Relaxed surfaces of Mg3NiO4 (Pm-3m)

Miller indices refer to the conventional cell with roughly a = 4.2 Å. A slab's termination, or an adsorbate's site, needn't be the most stable one. Unless it was free, the lattice is the bulk crystal's, which may come from another functional.

A (100) slab (18 Mg, 6 Ni and 24 O atoms), relaxed in r2SCAN with the first 16 atoms held:
48
Lattice="5.9231 0 0 0 5.9231 0 0 0 24.7906" pbc="T T F"
O 0 0 11.348
O 2.962 0 11.348
Mg 1.481 1.481 11.348
Mg 4.442 1.481 11.348
O 0 2.962 11.348
O 2.962 2.962 11.348
Mg 1.481 4.442 11.348
Mg 4.442 4.442 11.348
Ni 0 0 13.442
Mg 2.962 0 13.442
O 1.481 1.481 13.442
O 4.442 1.481 13.442
Mg 0 2.962 13.442
Ni 2.962 2.962 13.442
O 1.481 4.442 13.442
O 4.442 4.442 13.442
O 0 0 7.123
O 2.962 0 7.146
O 0 2.962 7.146
O 2.962 2.962 7.123
Mg 1.481 1.481 7.195
Mg 4.442 1.481 7.195
Mg 1.481 4.442 7.195
Mg 4.442 4.442 7.195
Ni 0 0 9.239
Ni 2.962 2.962 9.239
Mg 2.962 0 9.257
O 1.481 1.481 9.26
O 4.442 1.481 9.26
Mg 0 2.962 9.257
O 1.481 4.442 9.26
O 4.442 4.442 9.26
O 0 0 15.529
O 2.962 0 15.528
Mg 1.481 1.481 15.543
Mg 4.442 1.481 15.543
O 0 2.962 15.528
O 2.962 2.962 15.529
Mg 1.481 4.442 15.543
Mg 4.442 4.442 15.543
Ni 0 0 17.586
Mg 2.962 0 17.629
O 1.481 1.481 17.635
O 4.442 1.481 17.635
Mg 0 2.962 17.629
Ni 2.962 2.962 17.586
O 1.481 4.442 17.635
O 4.442 4.442 17.635
